Relaxed structures: F-43m BP(110) on Immm RbO(011)

4 cells of BP(110) on 3 of RbO(011), with [1-11] along [31-1]; the film is strained by +1.7% and −3.0% in the plane and +0.0% along its normal. The learned potential PET-MAD placed the film on the substrate, for up to three pairs of terminations. DFT then relaxed up to 6 Å on each side of the interface, with the rest of the substrate held and the rest of the film rigid, and the same atoms of each slab alone.

The interface (56 B, 24 O, 56 P and 24 Rb atoms), relaxed in r2SCAN+rVV10:
160
Lattice="-6.21 -4.6033 0 6.21 -4.6033 0 0 0 53.76" pbc="T T F"
Rb -0.013 -7.579 6.935
Rb -2.083 -2.975 6.935
Rb 2.057 -2.975 6.935
O -4.156 -4.752 7.49
O -0.016 -4.752 7.49
O 4.124 -4.752 7.49
O -4.157 -3.763 8.638
O -0.017 -3.763 8.638
O 4.123 -3.763 8.638
Rb -2.082 -5.559 9.18
Rb 2.059 -5.559 9.18
Rb -0.011 -0.956 9.18
Rb -4.14 -3.698 11.502
Rb 0 -3.698 11.502
Rb 4.14 -3.698 11.502
O -2.07 -5.503 12.038
O 2.07 -5.503 12.038
O 0 -0.9 12.038
O 0 -9.127 13.194
O -2.07 -4.524 13.194
O 2.07 -4.524 13.194
Rb 0 -6.329 13.731
Rb -2.07 -1.726 13.731
Rb 2.07 -1.725 13.731
Rb 0 -9.058 16.043
Rb -2.07 -4.454 16.043
Rb 2.07 -4.454 16.043
O 0 -6.26 16.579
O -2.07 -1.656 16.579
O 2.07 -1.656 16.579
O -4.14 -5.28 17.735
O 0 -5.28 17.735
O 4.14 -5.28 17.735
Rb -2.07 -7.08 18.29
Rb 2.069 -7.079 18.292
Rb 0.001 -2.476 18.292
Rb -4.14 -5.191 20.626
Rb -0.001 -5.191 20.627
Rb 4.14 -5.187 20.632
O -2.071 -7.028 21.142
O 2.061 -7.026 21.157
O 0.009 -2.423 21.157
O -2.071 -6.013 22.205
O 2.063 -6.016 22.221
O 0.007 -1.412 22.22
Rb -0.016 -7.769 23.015
Rb -2.07 -3.159 22.973
Rb 2.085 -3.166 23.018
P -5.194 -5.164 25.75
P 1.002 -5.163 25.748
P 4.114 -5.155 25.727
P -2.096 -5.17 25.77
B -3.648 -6.12 26.236
B -0.544 -6.121 26.235
B 2.562 -6.12 26.201
B -0.544 -1.517 26.202
P -0.543 -7.539 27.482
B -5.196 -4.066 27.477
B -2.096 -4.06 27.482
B 1.004 -4.066 27.477
B 4.114 -4.072 27.471
P -3.648 -2.923 27.475
P -0.544 -2.924 27.476
P 2.56 -2.936 27.482
B -3.647 -6.37 29.096
B -0.544 -6.37 29.095
B 2.561 -6.369 29.092
P -5.199 -5.211 29.074
P -2.095 -5.209 29.076
P 1.008 -5.211 29.074
P 4.114 -5.213 29.07
B -0.542 -1.766 29.092
P -0.543 -7.519 30.685
B -5.2 -4.075 30.682
B -2.096 -4.075 30.683
B 1.009 -4.075 30.682
B 4.115 -4.076 30.68
P -3.648 -2.915 30.684
P -0.543 -2.915 30.684
P 2.563 -2.916 30.686
B -3.649 -6.378 32.282
B -0.544 -6.378 32.282
B 2.561 -6.378 32.282
P -5.2 -5.214 32.282
P -2.096 -5.214 32.282
P 1.01 -5.214 32.282
P 4.115 -5.214 32.282
B -0.544 -1.775 32.282
P -0.543 -7.516 33.882
B -5.201 -4.076 33.882
B -2.096 -4.076 33.882
B 1.009 -4.076 33.882
B 4.114 -4.076 33.882
P -3.648 -2.913 33.882
P -0.543 -2.913 33.882
P 2.562 -2.913 33.882
B -3.649 -6.378 35.482
B -0.544 -6.378 35.482
B 2.561 -6.378 35.482
P -5.2 -5.214 35.482
P -2.096 -5.214 35.482
P 1.01 -5.214 35.482
P 4.115 -5.214 35.482
B -0.544 -1.775 35.482
P -0.543 -7.516 37.083
B -5.201 -4.076 37.083
B -2.096 -4.076 37.083
B 1.009 -4.076 37.083
B 4.114 -4.076 37.083
P -3.648 -2.913 37.083
P -0.543 -2.913 37.083
P 2.562 -2.913 37.083
B -3.649 -6.378 38.683
B -0.544 -6.378 38.683
B 2.561 -6.378 38.683
P -5.2 -5.214 38.683
P -2.096 -5.214 38.683
P 1.01 -5.214 38.683
P 4.115 -5.214 38.683
B -0.544 -1.775 38.683
P -0.543 -7.516 40.283
B -5.201 -4.076 40.283
B -2.096 -4.076 40.283
B 1.009 -4.076 40.283
B 4.114 -4.076 40.283
P -3.648 -2.913 40.283
P -0.543 -2.913 40.283
P 2.562 -2.913 40.283
B -3.649 -6.378 41.883
B -0.544 -6.378 41.883
B 2.561 -6.378 41.883
P -5.2 -5.214 41.883
P -2.096 -5.214 41.883
P 1.01 -5.214 41.883
P 4.115 -5.214 41.883
B -0.544 -1.775 41.883
P -0.542 -7.512 43.484
B -5.2 -4.074 43.473
B -2.095 -4.074 43.473
B 1.01 -4.074 43.473
B 4.115 -4.074 43.473
P -3.647 -2.908 43.484
P -0.542 -2.908 43.484
P 2.563 -2.908 43.484
B -3.646 -6.379 45.099
B -0.541 -6.379 45.099
B 2.564 -6.379 45.099
P -5.199 -5.244 45.082
P -2.094 -5.244 45.082
P 1.011 -5.244 45.082
P 4.116 -5.244 45.082
B -0.541 -1.775 45.099
B 1.01 -8.436 46.337
B -2.095 -3.832 46.337
B 1.01 -3.832 46.337
B 4.115 -3.832 46.337
P -0.543 -7.471 46.812
P -3.648 -2.868 46.812
P -0.543 -2.868 46.812
P 2.562 -2.868 46.812

The strained slab of F-43m BP(110) alone (56 B and 56 P atoms), relaxed in r2SCAN+rVV10:
112
Lattice="-6.21 -4.6033 0 6.21 -4.6033 0 0 0 34.56" pbc="T T F"
P -5.205 -5.135 6.75
P -2.1 -5.136 6.75
P 1.006 -5.135 6.749
P 4.111 -5.135 6.749
B -3.652 -6.101 7.232
B -0.547 -6.101 7.231
B 2.558 -6.101 7.231
B -0.547 -1.498 7.231
P -0.547 -7.523 8.475
B -2.099 -4.051 8.472
B 1.006 -4.051 8.472
B 4.111 -4.051 8.472
B -5.204 -4.05 8.472
P -3.651 -2.919 8.475
P -0.546 -2.92 8.476
P 2.558 -2.92 8.476
B -3.652 -6.348 10.089
B -0.548 -6.348 10.089
B 2.557 -6.349 10.089
P -5.205 -5.191 10.073
P -2.1 -5.191 10.073
P 1.005 -5.192 10.073
P 4.11 -5.191 10.073
B -0.548 -1.745 10.089
P -0.547 -7.497 11.68
B -5.205 -4.054 11.678
B -2.1 -4.054 11.679
B 1.005 -4.055 11.678
B 4.11 -4.054 11.678
P -3.653 -2.893 11.68
P -0.547 -2.893 11.68
P 2.557 -2.894 11.68
B -3.653 -6.355 13.278
B -0.548 -6.355 13.278
B 2.557 -6.355 13.278
P -5.205 -5.191 13.278
P -2.1 -5.191 13.278
P 1.005 -5.191 13.278
P 4.11 -5.191 13.278
B -0.548 -1.752 13.278
P -0.547 -7.493 14.878
B -5.206 -4.053 14.879
B -2.101 -4.053 14.879
B 1.004 -4.053 14.879
B 4.109 -4.053 14.879
P -3.652 -2.89 14.878
P -0.547 -2.89 14.878
P 2.558 -2.89 14.878
B -3.653 -6.355 16.479
B -0.548 -6.355 16.479
B 2.557 -6.355 16.479
P -5.205 -5.191 16.479
P -2.1 -5.191 16.479
P 1.005 -5.191 16.479
P 4.11 -5.191 16.479
B -0.548 -1.752 16.479
P -0.547 -7.493 18.079
B -5.206 -4.053 18.079
B -2.101 -4.053 18.079
B 1.004 -4.053 18.079
B 4.109 -4.053 18.079
P -3.652 -2.89 18.079
P -0.547 -2.89 18.079
P 2.558 -2.89 18.079
B -3.653 -6.355 19.679
B -0.548 -6.355 19.679
B 2.557 -6.355 19.679
P -5.205 -5.191 19.679
P -2.1 -5.191 19.679
P 1.005 -5.191 19.679
P 4.11 -5.191 19.679
B -0.548 -1.752 19.679
P -0.547 -7.493 21.279
B -5.206 -4.053 21.279
B -2.101 -4.053 21.279
B 1.004 -4.053 21.279
B 4.109 -4.053 21.279
P -3.652 -2.89 21.279
P -0.547 -2.89 21.279
P 2.558 -2.89 21.279
B -3.653 -6.355 22.88
B -0.548 -6.355 22.88
B 2.557 -6.355 22.88
P -5.205 -5.191 22.88
P -2.1 -5.191 22.88
P 1.005 -5.191 22.88
P 4.11 -5.191 22.88
B -0.548 -1.752 22.88
P -0.547 -7.489 24.48
B -5.204 -4.051 24.47
B -2.099 -4.051 24.47
B 1.006 -4.051 24.47
B 4.111 -4.051 24.47
P -3.652 -2.885 24.48
P -0.547 -2.885 24.48
P 2.558 -2.885 24.48
B -3.651 -6.356 26.095
B -0.546 -6.356 26.095
B 2.559 -6.356 26.095
P -5.204 -5.221 26.078
P -2.099 -5.221 26.078
P 1.006 -5.221 26.078
P 4.111 -5.221 26.078
B -0.546 -1.752 26.095
B 1.005 -8.413 27.333
B -2.1 -3.809 27.333
B 1.005 -3.809 27.333
B 4.11 -3.809 27.333
P -0.547 -7.448 27.808
P -3.652 -2.845 27.808
P -0.547 -2.845 27.808
P 2.558 -2.845 27.808
